Relaxed structures from a DFT study of these cases:
- isopropoxodimethylaluminium adsorbed on a full inhibitor layer of (dimethylamino)trimethylsilane (bound by SiMe3(NMe2) → SiC5H14N* + ½ H2; 1.9 per nm²) on bare Ru(0001)
- the reaction AlMe2(OiPr) → AlMe(OiPr)* + Me* (AlMe2(OiPr) = isopropoxodimethylaluminium) at a full inhibitor layer of (dimethylamino)trimethylsilane (bound by SiMe3(NMe2) → SiC5H14N* + ½ H2; 1.9 per nm²) on bare Ru(0001)
- isopropoxodimethylaluminium adsorbed on a full inhibitor layer of (dimethylamino)trimethylsilane (bound by SiMe3(NMe2) → SiC5H14N* + ½ H2; 1.9 per nm²), less one molecule per cell, on bare Ru(0001)
- the reaction AlMe2(OiPr) → AlMe(OiPr)* + Me* (AlMe2(OiPr) = isopropoxodimethylaluminium) at a full inhibitor layer of (dimethylamino)trimethylsilane (bound by SiMe3(NMe2) → SiC5H14N* + ½ H2; 1.9 per nm²), less one molecule per cell, on bare Ru(0001)

They can include metastable forms and reference structures, such as a clean host or a free molecule. Learned potentials proposed many of the starting structures, and made any amorphous part.

A slab (AlC20H55N3ORu100Si3), relaxed in r2SCAN+rVV10 with the first 50 atoms held:
183
Lattice="13.485 0 0 -6.7425 11.6784 0 0 0 27.5" pbc="T T F"
Ru 0 1.557 6
Ru 2.697 1.557 6
Ru 5.394 1.557 6
Ru 8.091 1.557 6
Ru 10.788 1.557 6
Ru -1.349 3.893 6
Ru 1.348 3.893 6
Ru 4.045 3.893 6
Ru 6.742 3.893 6
Ru 9.439 3.893 6
Ru -2.697 6.229 6
Ru 0 6.229 6
Ru 2.697 6.229 6
Ru 5.394 6.229 6
Ru 8.091 6.229 6
Ru -4.046 8.564 6
Ru -1.349 8.564 6
Ru 1.348 8.564 6
Ru 4.045 8.564 6
Ru 6.742 8.564 6
Ru -5.394 10.9 6
Ru -2.697 10.9 6
Ru 0 10.9 6
Ru 2.697 10.9 6
Ru 5.394 10.9 6
Ru 1.348 0.779 8.126
Ru 4.045 0.779 8.126
Ru 6.742 0.779 8.126
Ru 9.439 0.779 8.126
Ru 12.136 0.779 8.126
Ru 0 3.114 8.126
Ru 2.697 3.114 8.126
Ru 5.394 3.114 8.126
Ru 8.091 3.114 8.126
Ru 10.788 3.114 8.126
Ru -1.349 5.45 8.126
Ru 1.348 5.45 8.126
Ru 4.045 5.45 8.126
Ru 6.742 5.45 8.126
Ru 9.439 5.45 8.126
Ru -2.697 7.786 8.126
Ru 0 7.786 8.126
Ru 2.697 7.786 8.126
Ru 5.394 7.786 8.126
Ru 8.091 7.786 8.126
Ru -4.046 10.121 8.126
Ru -1.349 10.121 8.126
Ru 1.348 10.121 8.126
Ru 4.045 10.121 8.126
Ru 6.742 10.121 8.126
Ru 0.007 1.571 10.247
Ru 2.703 1.566 10.23
Ru 5.389 1.557 10.247
Ru 10.777 1.564 10.247
Ru 4.036 3.899 10.241
Ru 6.742 3.899 10.245
Ru 9.447 3.892 10.246
Ru 0.002 6.227 10.247
Ru 5.391 6.224 10.243
Ru 8.087 6.227 10.239
Ru -4.063 8.554 10.223
Ru 4.044 8.565 10.239
Ru -5.388 10.909 10.247
Ru 5.383 10.895 10.244
Ru 8.092 1.55 10.255
Ru -1.337 3.884 10.267
Ru 1.346 3.887 10.263
Ru -2.698 6.224 10.255
Ru 2.699 6.227 10.26
Ru -1.347 8.562 10.259
Ru 1.342 8.57 10.266
Ru 6.742 8.556 10.253
Ru -2.687 10.892 10.263
Ru 0.006 10.881 10.271
Ru 2.689 10.894 10.255
Ru 1.313 0.768 12.323
Ru 3.996 0.78 12.283
Ru 6.737 0.822 12.288
Ru 9.474 0.782 12.288
Ru 12.131 0.763 12.299
Ru 2.724 3.121 12.291
Ru 5.401 3.111 12.324
Ru 8.089 3.097 12.324
Ru 10.758 3.133 12.298
Ru 9.471 5.422 12.288
Ru -1.358 5.459 12.29
Ru 1.359 5.467 12.296
Ru 4.04 5.454 12.305
Ru 6.732 5.495 12.29
Ru -2.719 7.765 12.312
Ru 0 7.751 12.306
Ru 2.721 7.757 12.291
Ru 5.385 7.772 12.298
Ru -4.044 10.102 12.299
Ru 4.056 10.093 12.275
Ru 6.722 10.128 12.287
Ru 0.021 3.143 12.404
Ru 8.094 7.775 12.38
Ru 1.387 10.111 12.415
Ru -1.341 10.153 12.369
C 0.075 0.248 14.03
C 6.692 2.371 14.033
C -4.309 8.498 14.096
H 12.436 0.499 14.176
H -4.209 9.637 14.229
H -3.27 8.104 14.322
H 5.817 2.952 14.423
H 7.632 5.239 14.355
H 6.878 10.883 14.412
H 6.605 1.365 14.475
H 7.613 2.833 14.453
C -1.428 10.538 14.491
H 0.028 7.335 14.663
N 1.589 10.108 14.739
H -1.515 11.605 14.735
H 3.034 11.647 14.68
N 0.115 3.085 14.778
H 2.306 8.103 14.782
H 3.558 9.354 14.826
H 3.165 2.032 14.88
H 11.541 2.577 14.934
H 2.004 4.043 14.947
H -1.592 4.305 14.898
H 0.609 5.127 14.946
H -2.339 10.078 14.894
H 9.829 5.63 15.016
H 5.834 8.431 15.025
H 8.141 0.524 15.069
H 6.236 6.011 15.175
C 2.557 9.089 15.188
C 2.113 11.4 15.229
Si 0.743 1.458 15.273
C -1.247 3.342 15.29
C 0.98 4.159 15.305
C 7.178 5.488 15.333
Si -0.057 9.755 15.423
H 2.947 0.456 15.611
C 2.578 1.487 15.626
C -0.238 7.898 15.57
Si 8.237 8.129 15.647
H -1.287 7.662 15.773
H 6.997 4.545 15.863
C 6.469 8.674 15.884
H 4.257 6.834 15.972
H 6.422 9.755 16.038
C 9.481 5.663 16.06
N 8.141 6.327 16.113
H 2.586 9.031 16.287
H 2.351 11.344 16.3
H -1.261 3.371 16.39
H 0.969 4.168 16.409
H 9.402 4.631 16.42
H 2.809 5.952 16.416
H 0.369 7.504 16.392
H 2.774 1.903 16.621
H 4.853 4.535 16.62
H -3.285 6.205 16.674
C 3.746 6.353 16.808
H 6.025 8.22 16.783
H 12.384 0.877 16.9
H -4.205 9.93 16.913
C -0.023 1.048 16.953
C -4.298 8.855 17.107
H -3.278 8.472 17.198
C -0.034 10.377 17.207
H 0.44 0.129 17.33
H -0.015 11.468 17.264
C 4.579 5.242 17.415
H 3.516 7.106 17.566
H 0.164 1.825 17.7
H -0.954 10.043 17.699
H 0.806 9.99 17.792
Al 7.382 6.176 17.865
O 5.775 5.768 17.986
H 2.927 4.033 18.078
H -4.787 8.757 18.082
C 3.823 4.493 18.497
H 4.444 3.71 18.933
H 9.55 6.559 19.181
H 3.523 5.181 19.291
C 8.532 6.246 19.41
H 8.577 5.262 19.884
H 8.129 6.934 20.158

A slab (AlC15H41N2ORu100Si2), relaxed in r2SCAN+rVV10 with the first 50 atoms held:
162
Lattice="13.485 0 0 -6.7425 11.6784 0 0 0 25" pbc="T T F"
Ru 0 1.557 6
Ru 2.697 1.557 6
Ru 5.394 1.557 6
Ru 8.091 1.557 6
Ru 10.788 1.557 6
Ru -1.349 3.893 6
Ru 1.348 3.893 6
Ru 4.045 3.893 6
Ru 6.742 3.893 6
Ru 9.439 3.893 6
Ru -2.697 6.229 6
Ru 0 6.229 6
Ru 2.697 6.229 6
Ru 5.394 6.229 6
Ru 8.091 6.229 6
Ru -4.046 8.564 6
Ru -1.349 8.564 6
Ru 1.348 8.564 6
Ru 4.045 8.564 6
Ru 6.742 8.564 6
Ru -5.394 10.9 6
Ru -2.697 10.9 6
Ru 0 10.9 6
Ru 2.697 10.9 6
Ru 5.394 10.9 6
Ru 1.348 0.779 8.126
Ru 4.045 0.779 8.126
Ru 6.742 0.779 8.126
Ru 9.439 0.779 8.126
Ru 12.136 0.779 8.126
Ru 0 3.114 8.126
Ru 2.697 3.114 8.126
Ru 5.394 3.114 8.126
Ru 8.091 3.114 8.126
Ru 10.788 3.114 8.126
Ru -1.349 5.45 8.126
Ru 1.348 5.45 8.126
Ru 4.045 5.45 8.126
Ru 6.742 5.45 8.126
Ru 9.439 5.45 8.126
Ru -2.697 7.786 8.126
Ru 0 7.786 8.126
Ru 2.697 7.786 8.126
Ru 5.394 7.786 8.126
Ru 8.091 7.786 8.126
Ru -4.046 10.121 8.126
Ru -1.349 10.121 8.126
Ru 1.348 10.121 8.126
Ru 4.045 10.121 8.126
Ru 6.742 10.121 8.126
Ru 0.002 1.57 10.247
Ru 2.695 1.566 10.249
Ru 4.048 3.898 10.25
Ru 6.74 3.889 10.241
Ru -4.051 8.56 10.242
Ru 4.038 8.563 10.218
Ru 5.398 1.563 10.251
Ru 8.093 1.559 10.251
Ru 10.783 1.554 10.254
Ru -1.336 3.891 10.258
Ru 1.344 3.888 10.262
Ru 9.444 3.896 10.254
Ru -2.697 6.223 10.253
Ru 0.006 6.221 10.25
Ru 2.696 6.227 10.261
Ru 5.398 6.229 10.25
Ru 8.085 6.234 10.258
Ru -1.342 8.557 10.251
Ru 1.343 8.573 10.263
Ru 6.736 8.561 10.259
Ru -5.394 10.914 10.251
Ru -2.683 10.891 10.251
Ru 0.009 10.889 10.253
Ru 2.688 10.891 10.256
Ru 5.387 10.897 10.257
Ru 1.338 0.749 12.327
Ru 4.059 0.795 12.28
Ru 6.737 0.819 12.274
Ru 9.462 0.787 12.292
Ru 12.107 0.751 12.272
Ru 2.732 3.129 12.312
Ru 5.386 3.094 12.287
Ru 8.097 3.093 12.296
Ru 10.761 3.128 12.294
Ru 6.76 5.407 12.338
Ru 9.477 5.436 12.28
Ru -1.362 5.461 12.289
Ru 1.374 5.466 12.293
Ru 4.027 5.464 12.304
Ru -2.681 7.764 12.282
Ru 0.007 7.753 12.311
Ru 2.718 7.753 12.289
Ru 5.36 7.8 12.317
Ru -4.047 10.137 12.271
Ru -1.366 10.145 12.337
Ru 4.074 10.113 12.288
Ru 6.724 10.119 12.297
Ru -0.012 3.102 12.396
Ru 8.125 7.811 12.403
Ru 1.356 10.138 12.397
C 1.243 0.279 14.41
Al 6.66 7.182 14.446
C -1.641 10.491 14.431
H 7.835 3.578 14.532
O 6.927 5.408 14.491
H 0.202 7.359 14.523
H -3.623 7.762 14.459
C 8.786 8.003 14.533
H 9.272 0.388 14.617
H 11.221 3.094 14.627
H 3.007 3.438 14.561
N -0.143 2.991 14.683
N 1.378 10.284 14.683
H -6.338 11.298 14.688
H -1.727 11.559 14.693
H 7.52 0.646 14.806
H 11.882 1.447 14.787
H -2.551 10 14.806
H -4.577 11.467 14.762
H 0.939 4.803 14.923
H -0.825 4.977 14.883
H 2.402 8.435 14.906
H -4.789 9.035 14.889
H 3.445 9.864 14.865
C 8.357 0.002 15.1
C 12.017 2.49 15.096
H 5.512 3.344 15.24
C -0.002 4.351 15.247
C 2.487 9.474 15.233
Si 1.141 1.872 15.342
C 7.415 4.318 15.255
Si -0.23 9.736 15.348
C 2.749 2.808 15.43
H 8.513 7.371 15.4
C -0.23 7.87 15.403
H 3.566 2.092 15.55
H -1.256 7.505 15.508
H 9.373 5.161 15.568
C 6.261 3.656 15.974
C 5.918 7.897 16.122
H 5.957 8.991 16.134
H 8.501 0.071 16.187
H 11.891 2.561 16.185
C 8.551 4.748 16.161
H 4.865 7.61 16.209
H 2.757 3.478 16.296
H -0.04 4.33 16.347
H 0.349 7.518 16.264
H 2.499 9.511 16.332
H 6.596 2.774 16.527
H 8.932 3.889 16.719
H 5.792 4.355 16.672
H 8.213 5.5 16.88
H 6.436 7.535 17.016
C 0.671 1.508 17.13
C -0.29 10.29 17.148
H -0.189 0.84 17.21
H -0.419 11.37 17.248
H 1.518 0.999 17.598
H -1.161 9.818 17.613
H 0.466 2.404 17.724
H 0.586 9.994 17.732

A slab (AlC15H41N2ORu100Si2), relaxed in r2SCAN+rVV10 with the first 50 atoms held:
162
Lattice="13.485 0 0 -6.7425 11.6784 0 0 0 25" pbc="T T F"
Ru 0 1.557 6
Ru 2.697 1.557 6
Ru 5.394 1.557 6
Ru 8.091 1.557 6
Ru 10.788 1.557 6
Ru -1.349 3.893 6
Ru 1.348 3.893 6
Ru 4.045 3.893 6
Ru 6.742 3.893 6
Ru 9.439 3.893 6
Ru -2.697 6.229 6
Ru 0 6.229 6
Ru 2.697 6.229 6
Ru 5.394 6.229 6
Ru 8.091 6.229 6
Ru -4.046 8.564 6
Ru -1.349 8.564 6
Ru 1.348 8.564 6
Ru 4.045 8.564 6
Ru 6.742 8.564 6
Ru -5.394 10.9 6
Ru -2.697 10.9 6
Ru 0 10.9 6
Ru 2.697 10.9 6
Ru 5.394 10.9 6
Ru 1.348 0.779 8.126
Ru 4.045 0.779 8.126
Ru 6.742 0.779 8.126
Ru 9.439 0.779 8.126
Ru 12.136 0.779 8.126
Ru 0 3.114 8.126
Ru 2.697 3.114 8.126
Ru 5.394 3.114 8.126
Ru 8.091 3.114 8.126
Ru 10.788 3.114 8.126
Ru -1.349 5.45 8.126
Ru 1.348 5.45 8.126
Ru 4.045 5.45 8.126
Ru 6.742 5.45 8.126
Ru 9.439 5.45 8.126
Ru -2.697 7.786 8.126
Ru 0 7.786 8.126
Ru 2.697 7.786 8.126
Ru 5.394 7.786 8.126
Ru 8.091 7.786 8.126
Ru -4.046 10.121 8.126
Ru -1.349 10.121 8.126
Ru 1.348 10.121 8.126
Ru 4.045 10.121 8.126
Ru 6.742 10.121 8.126
Ru 4.052 3.897 10.239
Ru 9.443 3.892 10.248
Ru -0.001 6.224 10.25
Ru 2.692 6.238 10.237
Ru 8.09 6.226 10.249
Ru -4.044 8.559 10.232
Ru -1.345 8.557 10.247
Ru 4.038 8.557 10.226
Ru 6.737 8.558 10.241
Ru -5.391 10.916 10.248
Ru 0.004 1.568 10.254
Ru 2.69 1.562 10.259
Ru 5.395 1.562 10.253
Ru 8.089 1.558 10.257
Ru 10.786 1.557 10.255
Ru -1.339 3.894 10.262
Ru 1.346 3.892 10.258
Ru 6.74 3.891 10.256
Ru -2.692 6.225 10.261
Ru 5.39 6.225 10.253
Ru 1.341 8.579 10.272
Ru -2.691 10.89 10.25
Ru 0.006 10.885 10.258
Ru 2.688 10.896 10.253
Ru 5.39 10.902 10.251
Ru 1.342 0.748 12.345
Ru 4.046 0.786 12.279
Ru 6.741 0.813 12.279
Ru 9.467 0.793 12.293
Ru 12.118 0.751 12.276
Ru 2.734 3.136 12.315
Ru 5.397 3.101 12.29
Ru 8.099 3.099 12.296
Ru 10.765 3.13 12.293
Ru 4.014 5.437 12.309
Ru 6.784 5.424 12.348
Ru 9.467 5.423 12.288
Ru -1.357 5.47 12.292
Ru 1.374 5.479 12.285
Ru -2.71 7.781 12.337
Ru 0.002 7.759 12.305
Ru 2.711 7.761 12.292
Ru 5.386 7.826 12.319
Ru 8.098 7.796 12.314
Ru -4.056 10.084 12.297
Ru 4.087 10.106 12.286
Ru 6.711 10.111 12.283
Ru -1.347 10.165 12.346
Ru -0.013 3.116 12.391
Ru 1.381 10.143 12.399
C -4.089 8.527 14.023
Al 5.146 6.311 14.416
H 8.509 7.983 14.422
C -1.401 10.728 14.419
C 1.327 0.463 14.467
H 3.011 3.655 14.476
O 6.737 5.49 14.525
H 0.153 7.456 14.547
H -3.194 8.024 14.457
H -4.139 9.542 14.46
H 5.46 0.134 14.602
H 9.508 0.351 14.563
H 11.226 3.117 14.636
N -0.135 3.105 14.681
N 1.526 10.31 14.683
H 2.28 0.023 14.797
H 7.78 0.698 14.84
H 11.959 1.505 14.833
H 8.021 3.185 14.789
H -0.889 5.074 14.815
H 8.759 5.531 14.789
H 3.571 9.782 14.828
H -6.21 11.447 14.775
H 0.881 4.959 14.87
H 2.452 8.412 14.859
H -2.371 10.466 14.858
C 8.594 0.013 15.087
C -1.436 2.56 15.116
C -0.046 4.484 15.201
C 2.598 9.438 15.201
Si 1.2 2.063 15.359
C 2.78 3.052 15.374
C 7.854 5.256 15.37
Si -0.091 9.854 15.37
H 3.629 2.378 15.522
C -0.186 7.991 15.451
H -1.216 7.676 15.637
C 7.936 3.78 15.709
H 3.252 6.632 16.13
H 8.799 0.07 16.165
H 11.925 2.654 16.204
H 7.034 3.46 16.238
H 2.771 3.774 16.197
C 4.34 6.558 16.2
H 8.812 3.572 16.329
H -0.091 4.499 16.3
H 7.654 7.18 16.341
H 0.434 7.62 16.275
H 2.626 9.452 16.301
C 7.783 6.129 16.61
H 4.705 7.459 16.703
H 4.572 5.705 16.846
C 0.778 1.757 17.17
H 6.945 5.834 17.245
H 8.705 6.033 17.188
C -0.115 10.423 17.166
H -0.062 1.071 17.294
H -0.179 11.508 17.261
H 1.648 1.289 17.639
H -1.003 10.003 17.646
H 0.563 2.669 17.733
H 0.751 10.08 17.739

A slab (AlC15H41N2ORu100Si2), relaxed in r2SCAN+rVV10 with the first 50 atoms held:
162
Lattice="13.485 0 0 -6.7425 11.6784 0 0 0 25" pbc="T T F"
Ru 0 1.557 6
Ru 2.697 1.557 6
Ru 5.394 1.557 6
Ru 8.091 1.557 6
Ru 10.788 1.557 6
Ru -1.349 3.893 6
Ru 1.348 3.893 6
Ru 4.045 3.893 6
Ru 6.742 3.893 6
Ru 9.439 3.893 6
Ru -2.697 6.229 6
Ru 0 6.229 6
Ru 2.697 6.229 6
Ru 5.394 6.229 6
Ru 8.091 6.229 6
Ru -4.046 8.564 6
Ru -1.349 8.564 6
Ru 1.348 8.564 6
Ru 4.045 8.564 6
Ru 6.742 8.564 6
Ru -5.394 10.9 6
Ru -2.697 10.9 6
Ru 0 10.9 6
Ru 2.697 10.9 6
Ru 5.394 10.9 6
Ru 1.348 0.779 8.126
Ru 4.045 0.779 8.126
Ru 6.742 0.779 8.126
Ru 9.439 0.779 8.126
Ru 12.136 0.779 8.126
Ru 0 3.114 8.126
Ru 2.697 3.114 8.126
Ru 5.394 3.114 8.126
Ru 8.091 3.114 8.126
Ru 10.788 3.114 8.126
Ru -1.349 5.45 8.126
Ru 1.348 5.45 8.126
Ru 4.045 5.45 8.126
Ru 6.742 5.45 8.126
Ru 9.439 5.45 8.126
Ru -2.697 7.786 8.126
Ru 0 7.786 8.126
Ru 2.697 7.786 8.126
Ru 5.394 7.786 8.126
Ru 8.091 7.786 8.126
Ru -4.046 10.121 8.126
Ru -1.349 10.121 8.126
Ru 1.348 10.121 8.126
Ru 4.045 10.121 8.126
Ru 6.742 10.121 8.126
Ru 2.695 1.561 10.238
Ru 10.78 1.561 10.25
Ru 4.05 3.891 10.24
Ru -0.004 6.228 10.246
Ru 2.692 6.237 10.238
Ru -4.047 8.566 10.229
Ru -1.344 8.556 10.234
Ru 4.041 8.558 10.235
Ru 6.738 8.555 10.245
Ru 5.385 10.895 10.241
Ru 0.008 1.57 10.255
Ru 5.395 1.566 10.25
Ru 8.096 1.557 10.251
Ru -1.337 3.889 10.263
Ru 1.348 3.888 10.258
Ru 6.739 3.891 10.254
Ru 9.44 3.894 10.252
Ru -2.694 6.225 10.255
Ru 5.391 6.229 10.255
Ru 8.092 6.229 10.254
Ru 1.336 8.575 10.27
Ru -5.381 10.913 10.253
Ru -2.695 10.889 10.252
Ru 0.008 10.886 10.253
Ru 2.686 10.901 10.253
Ru 1.303 0.761 12.337
Ru 4.027 0.774 12.289
Ru 6.72 0.792 12.301
Ru 9.448 0.803 12.292
Ru 12.13 0.753 12.293
Ru 2.725 3.12 12.292
Ru 5.365 3.132 12.294
Ru 8.112 3.104 12.29
Ru 10.759 3.128 12.296
Ru 4.001 5.415 12.309
Ru 9.47 5.419 12.287
Ru -1.352 5.481 12.292
Ru 1.361 5.474 12.291
Ru -2.705 7.786 12.331
Ru -0.011 7.759 12.296
Ru 2.705 7.769 12.294
Ru 5.379 7.819 12.326
Ru 8.106 7.797 12.315
Ru -4.035 10.089 12.329
Ru 4.057 10.079 12.276
Ru 6.727 10.127 12.295
Ru -1.32 10.173 12.333
Ru 0.013 3.145 12.402
Ru 6.79 5.433 12.352
Ru 1.39 10.111 12.41
C 0.052 0.241 14.04
C -4.079 8.558 14.019
C -1.134 11.462 14.065
H 12.405 0.483 14.163
H 6.327 0.692 14.169
Al 5.107 6.271 14.42
H 8.485 8.064 14.412
H 4.677 0.202 14.498
O 6.77 5.619 14.527
H -3.217 8.011 14.455
H -4.066 9.588 14.451
H 6.85 10.894 14.476
N 0.033 3.123 14.732
N 1.449 10.215 14.734
H 3.29 11.246 14.745
H 8.61 0.627 14.794
H -1.684 4.349 14.833
H 3.082 2.021 14.925
H 11.453 2.615 14.873
H 7.291 3.042 14.874
H 1.918 4.099 14.923
H 8.69 5.079 14.91
H 0.511 5.172 14.907
H 3.113 8.934 14.939
H -0.901 7.981 14.965
H 1.551 8.106 14.97
C -1.34 3.386 15.226
C 2.283 11.361 15.162
Si 0.643 1.5 15.287
C 0.89 4.208 15.268
C 2.081 9.001 15.299
Si -0.26 10.392 15.321
C 7.72 5.079 15.438
C 2.461 1.562 15.698
H 2.804 0.529 15.823
C 7.359 3.647 15.787
C -0.95 8.721 15.769
H -2.001 8.841 16.047
H 3.185 6.549 16.104
C 4.269 6.443 16.197
H -1.365 3.422 16.323
H 6.389 3.61 16.292
H 2.361 11.408 16.257
H 8.117 3.205 16.44
H 0.87 4.217 16.368
H 8.083 6.99 16.379
H 2.099 9.037 16.398
H 2.622 2.085 16.646
H -0.424 8.331 16.645
C 7.823 5.969 16.665
H 6.84 0.705 16.813
H 12.21 0.943 16.818
H 4.46 5.548 16.8
H 4.642 7.304 16.762
C -0.199 1.097 16.921
C -0.231 11.35 16.94
H 6.877 5.99 17.209
H 0.229 0.165 17.304
H 8.599 5.593 17.336
H -1.251 11.38 17.337
H -0.035 1.864 17.682
H 0.397 10.88 17.702

A slab (C10H28N2Ru100Si2), relaxed in r2SCAN+rVV10 with the first 50 atoms held:
142
Lattice="13.485 0 0 -6.7425 11.6784 0 0 0 25" pbc="T T F"
Ru 0 1.557 6
Ru 2.697 1.557 6
Ru 5.394 1.557 6
Ru 8.091 1.557 6
Ru 10.788 1.557 6
Ru -1.349 3.893 6
Ru 1.348 3.893 6
Ru 4.045 3.893 6
Ru 6.742 3.893 6
Ru 9.439 3.893 6
Ru -2.697 6.229 6
Ru 0 6.229 6
Ru 2.697 6.229 6
Ru 5.394 6.229 6
Ru 8.091 6.229 6
Ru -4.046 8.564 6
Ru -1.349 8.564 6
Ru 1.348 8.564 6
Ru 4.045 8.564 6
Ru 6.742 8.564 6
Ru -5.394 10.9 6
Ru -2.697 10.9 6
Ru 0 10.9 6
Ru 2.697 10.9 6
Ru 5.394 10.9 6
Ru 1.348 0.779 8.126
Ru 4.045 0.779 8.126
Ru 6.742 0.779 8.126
Ru 9.439 0.779 8.126
Ru 12.136 0.779 8.126
Ru 0 3.114 8.126
Ru 2.697 3.114 8.126
Ru 5.394 3.114 8.126
Ru 8.091 3.114 8.126
Ru 10.788 3.114 8.126
Ru -1.349 5.45 8.126
Ru 1.348 5.45 8.126
Ru 4.045 5.45 8.126
Ru 6.742 5.45 8.126
Ru 9.439 5.45 8.126
Ru -2.697 7.786 8.126
Ru 0 7.786 8.126
Ru 2.697 7.786 8.126
Ru 5.394 7.786 8.126
Ru 8.091 7.786 8.126
Ru -4.046 10.121 8.126
Ru -1.349 10.121 8.126
Ru 1.348 10.121 8.126
Ru 4.045 10.121 8.126
Ru 6.742 10.121 8.126
Ru 2.695 1.565 10.24
Ru 5.396 1.568 10.246
Ru 8.094 1.559 10.246
Ru 6.741 3.893 10.247
Ru -0.002 6.227 10.249
Ru -1.346 8.559 10.226
Ru 4.046 8.567 10.248
Ru -2.698 10.888 10.249
Ru 0.008 10.888 10.25
Ru 5.386 10.891 10.245
Ru 0.005 1.569 10.253
Ru 10.776 1.562 10.252
Ru -1.341 3.888 10.26
Ru 1.348 3.887 10.262
Ru 4.045 3.894 10.256
Ru 9.437 3.897 10.261
Ru -2.7 6.227 10.252
Ru 2.696 6.228 10.257
Ru 5.394 6.231 10.251
Ru 8.092 6.23 10.251
Ru -4.049 8.566 10.25
Ru 1.341 8.571 10.261
Ru 6.741 8.558 10.259
Ru -5.385 10.908 10.257
Ru 2.689 10.895 10.257
Ru 12.125 0.748 12.294
Ru 1.298 0.761 12.336
Ru 4.041 0.768 12.3
Ru 6.719 0.798 12.299
Ru 9.441 0.802 12.295
Ru 2.722 3.12 12.296
Ru 8.098 3.127 12.303
Ru 10.749 3.124 12.298
Ru 5.382 3.154 12.301
Ru 4.047 5.449 12.306
Ru 6.743 5.443 12.305
Ru -1.361 5.481 12.291
Ru 1.355 5.47 12.295
Ru 9.44 5.457 12.304
Ru -2.705 7.787 12.3
Ru -0.019 7.762 12.29
Ru 2.711 7.766 12.295
Ru 5.388 7.777 12.307
Ru 8.098 7.782 12.305
Ru -4.044 10.08 12.302
Ru 4.044 10.093 12.287
Ru 6.759 10.111 12.318
Ru -1.356 10.166 12.331
Ru 0.012 3.146 12.407
Ru 1.375 10.095 12.411
C 0.049 0.23 14.036
C -1.176 11.514 14.028
H 12.397 0.454 14.156
H 6.339 0.692 14.171
H 4.65 0.287 14.467
H 6.867 10.884 14.473
N 0.005 3.113 14.724
N 1.323 10.103 14.728
H 11.428 2.591 14.84
H -1.721 4.33 14.814
H -1.028 7.927 14.846
H 3.214 11.03 14.846
H 8.595 0.485 14.858
H 3.054 2.027 14.932
H 1.881 4.097 14.943
H 0.467 5.164 14.912
H 1.291 7.986 14.928
H 2.902 8.716 14.956
C -1.374 3.367 15.203
C 2.199 11.191 15.223
Si 0.62 1.492 15.29
C 0.848 4.201 15.275
C 1.864 8.841 15.286
Si -0.407 10.335 15.262
C -1.243 8.702 15.587
H -2.327 8.856 15.553
C 2.436 1.557 15.701
H 2.779 0.523 15.811
H -1.415 3.396 16.299
H 2.228 11.206 16.32
H 0.813 4.206 16.375
H 1.849 8.861 16.386
H -0.979 8.33 16.582
H 2.598 2.069 16.654
H 12.178 0.929 16.806
H 6.739 0.562 16.852
C -0.232 1.089 16.916
C -0.383 11.22 16.92
H 0.2 0.162 17.304
H -1.411 11.275 17.289
H -0.078 1.86 17.676
H 0.2 10.684 17.674
